Relaxed structures from a DFT study of these cases:
- a Ge dangling bond (backed by two Ge and one O) with added OH near the interface of HfO2 on Ge(001)
- a Ge dangling bond (backed by two Ge and one O) near the interface of HfO2 on Ge(001)

They can include metastable forms and reference structures, such as a clean host or a free molecule. Learned potentials proposed many of the starting structures, and made any amorphous part.

A periodic cell (Ge88H4Hf37O87), relaxed in r2SCAN:
216
Lattice="11.3521 0 0 0 11.3521 0 -0.0988 -0.4446 27.7928" pbc="T T T"
Ge 0.297 2.414 0.466
Ge 8.115 5.476 0.518
Ge 5.827 7.93 0.49
Ge 10.998 8.878 0.466
Ge 2.633 0.043 0.59
Ge 5.096 3.212 0.663
Ge 3.276 4.967 0.663
Ge 8.625 -0.01 0.765
Ge 9.808 6.981 1.619
Ge 6.981 9.788 1.754
Ge 4.169 1.364 1.939
Ge 1.419 4.062 1.932
Ge 4.169 6.88 1.935
Ge 1.302 9.912 1.985
Ge 10.035 1.406 2.09
Ge 6.903 4.081 2.058
Ge 11.269 5.599 3.144
Ge 8.474 8.417 3.208
Ge 5.604 11.219 3.239
Ge 2.758 8.407 3.271
Ge 2.749 2.672 3.446
Ge 8.476 2.766 3.386
Ge 5.618 5.606 3.459
Ge 11.335 11.273 3.515
Ge 7.048 1.265 4.701
Ge 9.895 4.248 4.726
Ge 1.333 6.972 4.657
Ge 4.195 9.842 4.711
Ge 9.845 9.8 4.749
Ge 4.188 4.139 4.794
Ge 7.079 7.061 4.755
Ge 1.392 1.325 4.915
Ge 5.658 2.719 6.139
Ge 2.763 5.598 6.126
Ge 11.306 8.393 6.12
Ge 11.295 2.811 6.194
Ge 8.492 5.65 6.173
Ge 5.64 8.465 6.155
Ge 2.838 11.24 6.229
Ge 8.457 11.252 6.151
Ge 7.066 4.177 7.544
Ge 4.189 7.023 7.538
Ge 4.272 1.338 7.611
Ge 9.867 1.349 7.567
Ge 1.391 4.22 7.598
Ge 9.918 7.035 7.612
Ge 1.37 9.805 7.564
Ge 7.066 9.871 7.593
Ge 5.621 5.603 8.94
Ge 5.687 -0.069 9.025
Ge 11.313 -0.09 8.95
Ge 2.84 2.797 8.98
Ge 8.493 2.803 8.993
Ge -0.009 5.628 9.021
Ge 2.786 8.417 8.997
Ge 8.52 8.495 9.009
Ge 1.398 1.344 10.315
Ge 7.057 7.044 10.315
Ge 7.103 1.38 10.418
Ge 4.227 4.233 10.44
Ge 9.958 4.193 10.421
Ge 4.227 9.849 10.368
Ge 1.365 7.052 10.478
Ge 9.943 9.902 10.484
Ge 2.819 -0.038 11.722
Ge 8.527 5.709 11.721
Ge 0.042 2.715 11.799
Ge 5.673 2.791 11.813
Ge 5.638 8.415 11.757
Ge 8.574 0.051 11.875
Ge 2.752 5.609 11.884
Ge 0.012 8.499 11.965
Ge 7.271 4.141 13.096
Ge 7.048 9.951 13.084
Ge 4.167 1.399 13.169
Ge 4.209 7.024 13.242
Ge 1.336 4.172 13.299
Ge 9.9 7.031 13.329
Ge 1.511 9.982 13.3
Ge 10.043 1.388 13.386
Ge 5.913 5.684 14.307
Ge 5.521 -0.12 14.464
Ge 10.805 5.116 14.509
Ge 8.212 8.403 14.537
Ge 9.096 3.33 14.551
Ge 3.228 8.825 14.602
Ge 2.636 2.583 14.691
O 6.786 7.264 14.721
Ge 0.301 0.156 14.835
O 4.396 10.074 15.276
O 1.475 1.406 15.511
H 6.32 0.559 15.587
H 11.263 5.367 15.934
O 5.895 5.221 16.02
O 3.556 2.846 16.142
O 8.631 3.053 16.232
O 2.586 8.478 16.162
O 10.932 10.807 16.243
O 3.089 5.66 16.328
O 8.06 8.851 16.258
O 8.506 5.976 16.66
Hf 6.611 7.142 16.869
O 0.064 7.974 17.055
O 5.008 8.14 17.197
Hf 1.943 6.939 17.384
O 8.104 0.534 17.521
O 4.375 0.576 17.484
O 5.771 3.063 17.537
Hf 7.495 4.205 17.456
O 2.126 10.727 17.453
Hf 4.014 4.413 17.552
Hf 4.024 9.822 17.685
Hf 2.468 1.372 17.778
O 0.344 5.674 17.771
Hf 0.348 9.806 17.913
Hf 6.262 1.171 18.089
O 2.211 3.386 18.121
Hf 9.902 6.714 18.127
Hf 8.167 9.871 18.138
O 6.19 10.327 18.299
O 5.871 5.672 18.367
O 7.664 7.75 18.52
O 0.511 1.207 18.608
Hf 9.741 1.563 18.572
O 9.949 10.867 18.738
O 10.467 3.514 18.842
O 2.207 8.451 18.753
O 8.006 2.721 18.931
O 2.864 5.714 18.874
O 8.351 5.263 18.953
O 9.975 8.569 18.981
Hf 0.878 4.375 19.255
O 4.079 10.003 19.689
O 2.863 1.158 19.808
O 4.27 3.727 19.909
Hf 6.843 6.482 19.942
O 5.852 0.989 20.005
O 10.398 6.031 20.009
O 0.693 10.195 19.95
O 7.963 10.169 20.197
Hf 9.146 4.041 20.435
O 6.018 8.198 20.548
O 10.024 1.638 20.617
Hf 0.934 0.913 20.691
Hf 2.503 9.126 20.713
Hf 9.894 9.788 20.683
Hf 5.92 10.277 20.743
O 1.185 2.923 20.768
Hf 3.436 5.412 20.84
Hf 4.437 2.067 20.978
O 1.34 5.452 20.984
O 7.937 5.487 21.317
O 3.358 7.362 21.298
O 5.407 5.778 21.436
O 9.364 8.196 21.776
O 10.506 4.351 21.911
Hf 10.902 6.569 21.93
O 0.729 8.328 21.921
O 8.118 3.071 22.005
O 1.961 10.854 21.99
O 10.747 -0.315 22.108
O 4.168 9.548 22.084
O 5.366 0.327 22.369
Hf 5.137 7.761 22.401
O 3.162 1.754 22.496
O 8.087 0.287 22.566
O 5.34 3.144 22.605
Hf 1.008 3.897 22.573
O 3.051 4.398 22.563
Hf 9.47 1.635 22.706
Hf 6.812 4.506 22.705
O 6.716 9.247 22.762
O 0.286 1.957 23.172
Hf 3.583 -0.143 23.336
Hf 0.588 9.831 23.32
O 6.719 6.71 23.36
O 0.762 5.789 23.494
O 9.543 6.367 23.472
Hf 8.343 8.12 23.665
Hf 6.746 -0.242 23.947
Hf 3.787 3.208 24.023
O 10.261 9.03 24.186
O 2.421 9.665 24.185
O 4.524 7.434 24.317
O 9.487 3.305 24.424
O 1.725 3.626 24.62
O 7.273 4.612 24.644
O 9.524 0.793 24.711
O 4.892 10.405 24.732
O 2.936 1.341 24.905
O 0.375 -0.29 25.026
O 6.876 1.518 24.989
O 4.722 4.695 24.965
O 8.005 9.802 24.984
Hf 0.939 1.656 25.092
Hf 9.26 5.283 25.11
Hf 6.008 6.253 25.279
Hf 1.396 5.657 25.434
O 8.067 6.969 25.489
Hf 3.645 8.839 25.563
Hf 9.847 10.357 25.661
Hf 8.511 2.193 25.801
O 2.107 7.479 25.826
O 10.957 5.627 26.141
H 0.922 8.2 26.258
O 10.983 2.303 26.62
O 5.196 7.792 26.646
O 0.063 8.685 26.591
O 8.555 4.052 26.943
O 2.501 4.814 26.905
O 8.558 0.486 27.063
H 5.48 2.368 27.054
O 3.283 9.926 27.218
O 1.44 0.813 27.593
O 6.642 6.017 27.613
O 9.63 9.673 27.78

A periodic cell (Ge88H4Hf37O87), relaxed in r2SCAN:
216
Lattice="11.3521 0 0 0 11.3521 0 -0.0988 -0.4446 27.7928" pbc="T T T"
Ge 0.394 2.498 0.452
Ge 8.155 5.524 0.521
Ge 5.877 7.983 0.491
Ge 10.834 9.036 0.516
Ge 2.699 0.079 0.568
Ge 8.545 0.26 0.736
Ge 5.125 3.256 0.694
Ge 3.313 5.008 0.681
Ge 9.752 7.076 1.685
Ge 7.028 9.88 1.732
Ge 4.188 6.944 1.921
Ge 1.292 9.979 1.929
Ge 4.187 1.407 1.961
Ge 1.453 4.132 1.965
Ge 10.068 1.523 2.073
Ge 6.937 4.134 2.067
Ge 11.267 5.665 3.158
Ge 2.737 8.452 3.242
Ge 5.62 11.256 3.245
Ge 8.433 8.49 3.257
Ge 8.498 2.829 3.409
Ge 11.324 -0.021 3.48
Ge 2.758 2.714 3.467
Ge 5.62 5.654 3.455
Ge 7.06 1.307 4.707
Ge 1.337 7.021 4.666
Ge 4.179 9.883 4.699
Ge 4.2 4.181 4.803
Ge 9.893 4.311 4.751
Ge 7.049 7.108 4.781
Ge 9.853 9.856 4.755
Ge 1.378 1.359 4.912
Ge 5.659 2.749 6.147
Ge 2.756 5.626 6.134
Ge 11.299 8.431 6.128
Ge 2.822 -0.081 6.227
Ge 8.45 -0.068 6.166
Ge 11.284 2.844 6.202
Ge 8.473 5.697 6.192
Ge 5.601 8.499 6.17
Ge 4.26 1.362 7.612
Ge 9.855 1.378 7.58
Ge 1.382 4.244 7.61
Ge 7.058 4.203 7.558
Ge 4.169 7.047 7.558
Ge 9.906 7.071 7.625
Ge 1.361 9.834 7.574
Ge 7.046 9.896 7.603
Ge 5.662 -0.051 9.039
Ge 11.294 -0.072 8.961
Ge 2.825 2.807 8.992
Ge 8.474 2.819 9.009
Ge 5.6 5.615 8.952
Ge 11.317 5.642 9.033
Ge 2.758 8.43 9.012
Ge 8.495 8.512 9.025
Ge 1.377 1.353 10.331
Ge 7.04 7.043 10.332
Ge 7.083 1.39 10.434
Ge 9.936 4.197 10.44
Ge 4.198 9.856 10.382
Ge 4.211 4.236 10.454
Ge 1.336 7.062 10.491
Ge 9.921 9.916 10.496
Ge 2.773 -0.051 11.745
Ge 8.494 5.692 11.75
Ge 0.016 2.713 11.821
Ge 5.654 2.791 11.837
Ge 5.611 8.414 11.76
Ge 8.552 0.057 11.893
Ge 2.718 5.602 11.885
Ge -0.026 8.499 11.981
Ge 7.029 9.937 13.084
Ge 4.13 1.387 13.169
Ge 7.25 4.124 13.15
Ge 4.178 7.009 13.231
Ge 1.305 4.173 13.317
Ge 9.867 7.021 13.342
Ge 1.456 9.973 13.341
Ge 10.024 1.379 13.419
Ge 5.862 5.67 14.321
Ge 5.488 -0.142 14.446
Ge 10.786 5.123 14.54
Ge 8.172 8.377 14.544
Ge 9.098 3.318 14.605
Ge 3.179 8.782 14.6
Ge 2.603 2.569 14.687
O 6.747 7.242 14.731
Ge 0.246 0.13 14.916
O 4.381 10.023 15.25
O 1.458 1.383 15.538
H 6.297 0.533 15.569
O 5.809 5.217 16.033
H 11.237 5.384 15.967
O 3.558 2.844 16.107
O 2.568 8.464 16.183
O 8.704 3.008 16.306
O 3.011 5.631 16.305
O 8.029 8.809 16.265
O 10.863 10.843 16.353
O 8.449 5.923 16.679
Hf 6.582 7.109 16.884
O -0.009 7.963 17.073
O 4.945 8.053 17.219
O 4.333 0.544 17.383
Hf 1.87 6.909 17.387
O 8.095 0.492 17.477
O 5.788 3.024 17.488
Hf 7.509 4.177 17.492
Hf 4 4.404 17.505
O 2.084 10.671 17.486
Hf 4.004 9.795 17.581
Hf 2.437 1.327 17.745
O 0.292 5.656 17.811
Hf 6.225 1.114 17.983
Hf 0.279 9.766 18.029
O 2.19 3.348 18.084
Hf 8.17 9.846 18.139
Hf 9.85 6.765 18.179
O 6.13 10.273 18.189
O 5.89 5.614 18.381
Hf 9.727 1.563 18.517
O 7.661 7.694 18.527
O 0.497 1.176 18.601
O 2.853 5.69 18.841
O 2.003 8.364 18.818
O 10.474 3.493 18.887
O 9.867 10.929 18.896
O 8.014 2.677 18.959
O 8.378 5.211 18.996
O 9.874 8.667 18.96
Hf 0.895 4.333 19.246
O 3.986 9.922 19.593
O 2.871 1.133 19.768
O 4.266 3.724 19.823
O 5.774 0.952 19.887
O 10.371 6.156 20.043
Hf 6.856 6.41 19.955
O 0.655 10.187 20.022
O 7.775 10.165 20.137
Hf 9.155 3.952 20.483
O 6.013 8.138 20.522
O 10.049 1.625 20.644
Hf 5.771 10.217 20.603
Hf 0.949 0.874 20.667
Hf 2.454 9.065 20.718
O 1.22 2.893 20.781
Hf 3.45 5.399 20.804
Hf 4.438 2.073 20.884
Hf 9.634 10.072 20.88
O 1.351 5.446 20.963
O 7.926 5.378 21.345
O 3.387 7.327 21.297
O 5.42 5.737 21.441
O 9.434 8.303 21.792
O 10.543 4.343 21.887
Hf 10.963 6.602 21.916
O 0.865 8.286 22.036
O 4.206 9.506 22.035
O 2.04 10.825 21.978
O 8.172 2.965 22.091
O 10.896 -0.213 22.182
O 5.495 0.247 22.266
O 8.41 -0.038 22.429
Hf 5.182 7.702 22.393
O 3.255 1.696 22.469
O 5.383 3.107 22.498
O 3.092 4.333 22.493
Hf 1.046 3.891 22.575
Hf 9.593 1.596 22.77
Hf 6.837 4.433 22.757
O 6.768 9.124 22.78
Hf 3.695 -0.175 23.294
O 0.309 2.003 23.27
Hf 0.684 9.848 23.335
O 9.585 6.354 23.436
O 6.774 6.598 23.375
O 0.806 5.753 23.497
Hf 8.381 8.078 23.654
Hf 6.842 -0.316 23.815
Hf 3.867 3.154 23.964
O 10.321 9.036 24.153
O 2.489 9.748 24.243
O 4.628 7.446 24.321
O 9.568 3.295 24.458
O 1.856 3.619 24.598
O 6.755 1.554 24.677
O 7.363 4.47 24.727
O 5.026 10.381 24.657
O 9.318 0.793 24.776
O 3.068 1.332 24.894
O 4.828 4.676 24.852
O 0.346 -0.231 25.034
O 8.019 9.74 24.989
Hf 9.365 5.263 25.103
Hf 1.087 1.678 25.155
Hf 6.069 6.239 25.296
Hf 1.526 5.674 25.413
O 8.125 6.91 25.479
Hf 3.706 8.828 25.573
Hf 9.852 10.337 25.581
Hf 8.242 2.329 25.676
O 2.304 7.413 25.772
O 11.043 5.844 26.099
H 11.077 7.522 26.251
O 11.188 2.455 26.608
O 5.283 7.818 26.633
O 11.047 8.466 26.569
O 2.546 4.756 26.902
O 8.653 4.137 26.953
H 5.474 2.435 27.065
O 8.133 0.917 27.211
O 3.382 9.953 27.225
O 1.529 0.867 27.564
O 6.662 6.038 27.625
O 9.69 10.049 27.727

A periodic cell (Ge88H4Hf37O87), relaxed in r2SCAN:
216
Lattice="11.3521 0 0 0 11.3521 0 -0.0988 -0.4446 27.7928" pbc="T T T"
Ge 0.38 2.447 0.446
Ge 10.892 9.068 0.379
Ge 8.156 5.508 0.52
Ge 5.859 7.955 0.517
Ge 2.689 0.05 0.596
Ge 8.474 0.241 0.719
Ge 5.131 3.253 0.696
Ge 3.337 5.02 0.675
Ge 9.791 7.096 1.594
Ge 6.998 9.866 1.75
Ge 1.447 4.123 1.912
Ge 1.272 9.955 1.943
Ge 4.188 1.401 1.955
Ge 10.039 1.475 2.049
Ge 4.187 6.925 1.965
Ge 6.939 4.128 2.075
Ge 11.265 5.665 3.111
Ge 8.461 8.476 3.214
Ge 2.731 8.447 3.259
Ge 5.604 11.248 3.258
Ge 2.756 2.724 3.443
Ge 8.501 2.811 3.398
Ge 11.319 -0.028 3.48
Ge 5.634 5.642 3.478
Ge 7.059 1.297 4.705
Ge 9.9 4.307 4.726
Ge 1.327 7.001 4.657
Ge 9.85 9.843 4.746
Ge 4.172 9.878 4.712
Ge 4.197 4.171 4.806
Ge 7.076 7.11 4.768
Ge 1.377 1.367 4.896
Ge 5.657 2.738 6.147
Ge 2.752 5.618 6.132
Ge 11.296 8.419 6.121
Ge 2.813 -0.078 6.225
Ge 8.449 -0.08 6.162
Ge 11.285 2.846 6.193
Ge 8.484 5.688 6.182
Ge 5.614 8.493 6.163
Ge 4.174 7.039 7.549
Ge 4.258 1.355 7.614
Ge 9.856 1.373 7.571
Ge 1.38 4.238 7.612
Ge 7.061 4.197 7.551
Ge 9.909 7.061 7.624
Ge 1.356 9.829 7.569
Ge 7.047 9.89 7.606
Ge 5.602 5.608 8.95
Ge 5.66 -0.058 9.042
Ge 11.291 -0.077 8.959
Ge 2.824 2.802 8.993
Ge 8.474 2.81 9.005
Ge 11.317 5.636 9.037
Ge 2.762 8.426 9.004
Ge 8.498 8.503 9.024
Ge 1.375 1.349 10.331
Ge 7.043 7.036 10.33
Ge 7.083 1.384 10.437
Ge 9.934 4.189 10.441
Ge 4.197 9.848 10.386
Ge 4.214 4.228 10.455
Ge 1.34 7.059 10.489
Ge 9.92 9.911 10.498
Ge 2.768 -0.056 11.745
Ge 0.016 2.708 11.825
Ge 5.655 2.783 11.846
Ge 8.489 5.681 11.752
Ge 5.617 8.408 11.761
Ge 8.549 0.049 11.899
Ge 2.723 5.598 11.884
Ge -0.024 8.494 11.982
Ge 7.029 9.93 13.099
Ge 4.13 1.373 13.175
Ge 7.245 4.121 13.165
Ge 4.184 7.005 13.228
Ge 1.307 4.172 13.32
Ge 9.867 7.012 13.338
Ge 1.451 9.975 13.346
Ge 10.017 1.379 13.423
Ge 5.857 5.667 14.341
Ge 5.483 -0.156 14.466
Ge 10.788 5.12 14.546
Ge 9.095 3.317 14.62
Ge 8.175 8.363 14.553
Ge 3.187 8.785 14.584
Ge 2.603 2.563 14.687
O 6.748 7.233 14.756
Ge 0.231 0.132 14.924
O 4.388 10.003 15.274
O 1.445 1.387 15.54
H 6.293 0.535 15.579
H 11.243 5.395 15.969
O 3.563 2.811 16.114
O 5.809 5.208 16.054
O 2.564 8.432 16.15
O 8.704 3.006 16.321
O 3.022 5.603 16.307
O 8.059 8.787 16.278
O 10.837 10.859 16.369
O 8.456 5.914 16.71
Hf 6.589 7.097 16.909
O 0.032 7.978 17.131
O 4.928 8.008 17.247
O 4.325 0.517 17.406
Hf 1.913 6.904 17.388
O 2.078 10.669 17.438
O 8.116 0.493 17.511
O 5.799 2.997 17.502
Hf 7.519 4.165 17.526
Hf 4.015 4.381 17.509
Hf 3.981 9.74 17.622
Hf 2.447 1.317 17.719
O 0.315 5.664 17.82
Hf 6.217 1.072 17.984
Hf 0.286 9.8 18.025
O 2.196 3.335 18.081
Hf 8.176 9.842 18.136
O 6.148 10.249 18.115
Hf 9.867 6.762 18.202
O 5.913 5.595 18.407
Hf 9.728 1.564 18.545
O 0.496 1.159 18.6
O 7.66 7.691 18.551
O 2.87 5.672 18.845
O 2.199 8.389 18.767
O 10.487 3.497 18.89
O 8.027 2.686 18.991
O 8.399 5.211 19.027
O 9.875 8.671 18.979
O 9.879 10.936 18.973
Hf 0.911 4.328 19.239
O 4.045 9.958 19.641
O 2.873 1.129 19.754
O 4.276 3.714 19.81
O 5.791 0.918 19.903
Hf 6.874 6.404 19.982
O 0.773 10.17 19.982
O 10.398 6.159 20.058
O 7.757 10.126 20.132
Hf 9.173 3.938 20.506
Hf 0.953 0.859 20.646
O 6.012 8.117 20.573
O 10.05 1.689 20.672
Hf 2.501 9.064 20.711
Hf 5.796 10.202 20.688
O 1.236 2.881 20.783
Hf 3.463 5.385 20.807
Hf 4.438 2.058 20.851
Hf 9.589 10.018 20.907
O 1.368 5.43 20.966
O 3.399 7.308 21.312
O 7.936 5.366 21.379
O 5.428 5.716 21.465
O 9.398 8.233 21.796
O 10.558 4.353 21.917
Hf 10.964 6.595 21.937
O 0.867 8.293 22.01
O 2.068 10.829 21.988
O 10.907 -0.225 22.122
O 8.176 2.948 22.114
O 4.204 9.48 22.086
O 5.541 0.204 22.322
O 8.419 -0.075 22.387
Hf 5.173 7.672 22.434
O 3.286 1.671 22.459
O 5.396 3.077 22.462
O 3.111 4.303 22.492
Hf 1.065 3.884 22.566
Hf 9.599 1.593 22.792
Hf 6.824 4.413 22.765
O 6.767 9.105 22.822
Hf 3.723 -0.175 23.303
O 0.311 2.015 23.272
Hf 0.703 9.856 23.306
O 6.75 6.579 23.425
O 0.853 5.763 23.497
O 9.61 6.308 23.483
Hf 8.384 8.01 23.688
Hf 6.959 -0.324 23.858
Hf 3.904 3.113 23.947
O 10.34 9.008 24.092
O 2.49 9.771 24.283
O 4.541 7.387 24.365
O 9.526 3.175 24.47
O 1.876 3.617 24.622
O 9.083 0.678 24.745
O 6.591 1.538 24.696
O 7.36 4.402 24.733
O 5.05 10.339 24.708
O 4.868 4.634 24.81
O 0.276 -0.173 24.946
O 3.086 1.313 24.887
O 8.038 9.627 25.02
Hf 9.362 5.17 25.126
Hf 1.101 1.673 25.153
Hf 6.06 6.192 25.336
Hf 1.489 5.614 25.413
O 8.126 6.82 25.509
Hf 3.822 8.928 25.563
Hf 9.901 10.239 25.583
Hf 8.114 2.29 25.672
O 2.107 7.552 25.816
O 11.075 5.526 26.128
H 1.283 8.069 26.087
O -0.089 8.735 26.512
O 11.2 2.409 26.596
O 5.256 7.785 26.652
O 2.726 4.953 26.865
O 8.602 4.084 26.955
H 5.47 2.448 27.059
O 3.389 9.928 27.249
O 8.007 0.96 27.26
O 1.522 0.817 27.557
O 6.632 6.006 27.635
O 9.555 9.996 27.696

A periodic cell (Ge88H4Hf37O87), relaxed in r2SCAN:
216
Lattice="11.3521 0 0 0 11.3521 0 -0.0988 -0.4446 27.7928" pbc="T T T"
Ge 0.313 2.404 0.469
Ge 8.102 5.45 0.52
Ge 5.847 7.914 0.488
Ge 2.624 0.025 0.608
Ge 3.257 4.985 0.648
Ge 5.074 3.214 0.656
Ge 8.895 11.119 0.703
Ge 11.128 8.676 0.754
Ge 7.093 9.723 1.723
Ge 9.742 6.925 1.769
Ge 4.19 1.342 1.929
Ge 1.422 4.062 1.935
Ge 4.17 6.884 1.932
Ge 10.086 1.342 2.083
Ge 6.893 4.054 2.056
Ge 1.321 9.962 2.111
Ge 11.271 5.559 3.194
Ge 5.677 11.2 3.191
Ge 2.786 8.406 3.302
Ge 8.444 8.366 3.303
Ge 2.76 2.653 3.441
Ge 8.482 2.711 3.352
Ge 5.617 5.595 3.458
Ge 0.008 -0.048 3.611
Ge 7.069 1.239 4.704
Ge 9.904 4.187 4.734
Ge 1.351 6.957 4.673
Ge 4.255 9.828 4.701
Ge 4.196 4.122 4.793
Ge 7.053 7.023 4.812
Ge 9.857 9.784 4.78
Ge 1.427 1.346 4.971
Ge 5.671 2.7 6.134
Ge 2.777 5.579 6.137
Ge 11.324 8.375 6.138
Ge 11.308 2.803 6.238
Ge 8.503 5.606 6.18
Ge 5.643 8.451 6.193
Ge 2.884 11.225 6.229
Ge 8.469 11.234 6.172
Ge 4.296 1.325 7.622
Ge 9.881 1.328 7.588
Ge 1.405 4.217 7.622
Ge 7.076 4.151 7.554
Ge 4.191 7.008 7.559
Ge 9.928 7.009 7.615
Ge 1.398 9.792 7.563
Ge 7.08 9.857 7.614
Ge 5.634 5.586 8.946
Ge -0.015 -0.11 8.956
Ge 5.705 -0.08 9.04
Ge 2.856 2.782 8.989
Ge 8.505 2.786 9.005
Ge 0.004 5.622 9.038
Ge 2.793 8.403 9.012
Ge 8.535 8.474 9.016
Ge 1.413 1.328 10.322
Ge 7.067 7.029 10.323
Ge 7.119 1.367 10.43
Ge 4.239 4.222 10.446
Ge 9.97 4.18 10.426
Ge 4.239 9.838 10.374
Ge 1.372 7.045 10.493
Ge 9.962 9.883 10.488
Ge 2.835 -0.052 11.73
Ge 8.544 5.7 11.724
Ge 0.053 2.7 11.801
Ge 5.687 2.782 11.815
Ge 5.644 8.402 11.762
Ge 8.594 0.038 11.876
Ge 2.762 5.599 11.889
Ge 0.024 8.489 11.978
Ge 7.286 4.131 13.091
Ge 7.063 9.94 13.075
Ge 4.181 1.393 13.169
Ge 1.345 4.159 13.297
Ge 4.211 7.016 13.252
Ge 9.915 7.02 13.337
Ge 1.525 9.97 13.306
Ge 10.06 1.373 13.393
Ge 5.929 5.679 14.292
Ge 5.537 -0.127 14.452
Ge 9.108 3.32 14.544
Ge 10.819 5.103 14.511
Ge 8.228 8.399 14.53
Ge 3.226 8.811 14.625
Ge 2.65 2.579 14.687
O 6.795 7.266 14.702
Ge 0.326 0.143 14.839
O 4.396 10.079 15.266
O 1.504 1.393 15.519
H 6.335 0.544 15.582
H 11.267 5.347 15.939
O 5.903 5.225 16.006
O 3.564 2.877 16.131
O 8.636 3.057 16.225
O 2.592 8.5 16.202
O 8.06 8.862 16.247
O 10.968 10.781 16.241
O 3.078 5.683 16.331
O 8.505 5.989 16.642
Hf 6.614 7.15 16.846
O 0.02 7.967 17.033
O 5.026 8.165 17.178
Hf 7.499 4.215 17.431
Hf 1.903 6.941 17.391
O 8.105 0.546 17.52
O 4.38 0.605 17.457
O 5.776 3.082 17.532
Hf 4.008 4.432 17.543
O 2.138 10.72 17.503
Hf 4.061 9.867 17.646
Hf 2.456 1.376 17.778
O 0.315 5.672 17.782
Hf 0.347 9.783 17.937
Hf 6.269 1.196 18.081
O 2.212 3.393 18.117
Hf 9.887 6.742 18.133
Hf 8.166 9.877 18.132
O 5.851 5.691 18.345
O 6.183 10.349 18.286
O 7.671 7.762 18.502
O 0.516 1.226 18.603
Hf 9.754 1.554 18.584
O 9.95 10.855 18.692
O 2.045 8.417 18.806
O 8.018 2.732 18.93
O 10.464 3.502 18.879
O 8.334 5.285 18.927
O 2.845 5.723 18.871
O 9.984 8.573 19.026
Hf 0.877 4.373 19.256
O 4.051 9.975 19.649
O 2.868 1.163 19.809
O 4.267 3.747 19.912
Hf 6.82 6.499 19.912
O 5.832 1.004 19.988
O 10.37 6.029 20.021
O 0.648 10.242 19.987
O 7.946 10.206 20.182
Hf 9.127 4.092 20.414
O 6.011 8.217 20.512
O 10.066 1.502 20.626
Hf 0.966 0.926 20.723
Hf 2.474 9.132 20.717
Hf 9.884 9.879 20.698
Hf 5.894 10.293 20.71
O 1.19 2.938 20.764
Hf 3.421 5.43 20.837
Hf 4.432 2.087 20.98
O 1.324 5.463 20.981
O 7.922 5.53 21.291
O 3.366 7.379 21.283
O 5.397 5.792 21.422
O 9.423 8.271 21.821
O 10.492 4.319 21.905
Hf 10.913 6.579 21.927
O 0.785 8.292 21.945
O 8.099 3.101 21.956
O 1.945 10.847 22.002
O 4.168 9.575 22.057
O 10.72 10.949 22.245
O 5.349 0.362 22.345
Hf 5.145 7.79 22.373
O 3.128 1.777 22.476
O 8.073 0.356 22.555
O 5.322 3.157 22.619
Hf 0.999 3.906 22.573
O 3.038 4.424 22.563
Hf 9.465 1.685 22.7
Hf 6.791 4.53 22.67
O 6.713 9.278 22.715
O 0.292 1.943 23.149
Hf 3.567 -0.115 23.32
O 6.731 6.736 23.324
O 9.514 6.35 23.429
Hf 0.593 9.746 23.371
O 0.742 5.785 23.491
Hf 8.345 8.116 23.642
Hf 6.725 -0.218 23.908
Hf 3.761 3.245 24.03
O 2.447 9.71 24.183
O 4.583 7.492 24.296
O 9.415 3.282 24.395
O 10.345 8.897 24.364
O 1.69 3.632 24.621
O 7.214 4.626 24.609
O 9.581 0.834 24.671
O 4.895 10.446 24.717
O 2.917 1.354 24.891
O 8.018 9.823 24.889
O 4.681 4.733 24.964
O 0.391 -0.334 25.084
O 6.935 1.467 25.062
Hf 0.923 1.639 25.075
Hf 9.196 5.276 25.066
Hf 5.995 6.277 25.259
Hf 1.342 5.662 25.454
O 8.043 6.979 25.469
Hf 3.667 8.862 25.545
O 2.187 7.475 25.639
Hf 9.818 10.416 25.595
Hf 8.572 2.168 25.838
O 10.876 5.484 26.065
O 10.961 2.264 26.623
O 5.205 7.801 26.652
O 8.518 4.024 26.933
O 2.495 4.792 26.879
H 1.425 7.704 26.86
O 8.685 0.328 27.038
H 5.47 2.375 27.05
O 3.219 9.881 27.225
O 1.467 0.821 27.605
O 6.647 6.002 27.605
O 0.817 7.333 27.603
O 10.011 9.522 27.6
